Relaxed crystal structures

K2PuO4 (I4/mmm), relaxed in r2SCAN:
{"group": "I4/mmm", "cell": {"a": 4.311, "c": 13.021}, "sites": [["K", "4e", 0, 0, 0.3524], ["Pu", "2a", 0, 0, 0], ["O", "4c", 0, 0.5, 0], ["O", "4e", 0, 0, 0.1445]]}
